Relaxed crystal structures

LaAl2N3 (Cmc21), relaxed in PBEsol:
{"group": "Cmc2_1", "cell": {"a": 10.188, "b": 5.794, "c": 5.323}, "sites": [["La", "4a", 0, 0.2937, 0.975], ["Al", "8b", 0.1781, 0.8328, -0.0043], ["N", "8b", 0.2061, 0.8759, 0.3439], ["N", "4a", 0, 0.2672, 0.4655]]}

CeAl2N3 (Cmc21), relaxed in r2SCAN:
{"group": "Cmc2_1", "cell": {"a": 10.221, "b": 5.783, "c": 5.28}, "sites": [["Ce", "4a", 0, 0.2982, 0.975], ["Al", "8b", 0.1779, 0.8366, 0.0012], ["N", "8b", 0.2045, 0.8703, 0.3534], ["N", "4a", 0, 0.262, 0.4657]]}

CeAl2N3 (Cmc21), relaxed in r2SCANh:
{"group": "Cmc2_1", "cell": {"a": 10.206, "b": 5.771, "c": 5.276}, "sites": [["Ce", "4a", 0, 0.2966, 0.975], ["Al", "8b", 0.178, 0.836, 0.0006], ["N", "8b", 0.2048, 0.871, 0.3522], ["N", "4a", 0, 0.2625, 0.466]]}

Al2CmN3 (Cmc21), relaxed in r2SCAN:
{"group": "Cmc2_1", "cell": {"a": 10.142, "b": 5.769, "c": 5.229}, "sites": [["Cm", "4a", 0, 0.3044, 0.975], ["Al", "8b", 0.1766, 0.8353, -0.0056], ["N", "8b", 0.199, 0.8671, 0.3513], ["N", "4a", 0, 0.279, 0.4468]]}

AcAl2N3 (Cmc21), relaxed in r2SCAN:
{"group": "Cmc2_1", "cell": {"a": 10.264, "b": 5.922, "c": 5.376}, "sites": [["Ac", "4a", 0, 0.2908, 0.975], ["Al", "8b", 0.1813, 0.8433, -0.0055], ["N", "8b", 0.2199, 0.8789, 0.3366], ["N", "4a", 0, 0.2206, 0.475]]}

La2BN3 (C2/m), relaxed in PBEsol:
{"group": "C2/m", "cell": {"a": 9.483, "b": 5.8, "c": 6.401, "beta": 103.61}, "sites": [["La", "2a", 0, 0, 0], ["La", "2c", 0, 0, 0.5], ["La", "4i", 0.1603, 0.5, 0.7304], ["B", "4i", 0.1617, 0.5, 0.2446], ["N", "8j", 0.0972, 0.2869, 0.3043], ["N", "4i", 0.288, 0.5, 0.147]]}

LiTh2N3 (Immm), relaxed in PBEsol:
{"group": "Immm", "cell": {"a": 3.796, "b": 3.376, "c": 13.231}, "sites": [["Li", "2a", 0, 0, 0], ["Th", "4i", 0, 0, 0.3562], ["N", "4i", 0, 0, 0.1767], ["N", "2b", 0.5, 0, 0]]}

Ac2ScN3 (C2/c), relaxed in r2SCAN:
{"group": "C2/c", "cell": {"a": 6.113, "b": 11.532, "c": 12.731, "beta": 93.36}, "sites": [["Ac", "8f", 0.2416, 0.2059, 0.3556], ["Ac", "8f", 0.2298, 0.8887, 0.4214], ["Sc", "8f", 0.272, 0.0011, 0.1629], ["N", "8f", 0.3488, 0.1754, 0.1208], ["N", "8f", 0.1938, 0.8939, 0.034], ["N", "4e", 0, 0.0038, 0.25], ["N", "4e", 0, 0.398, 0.25]]}
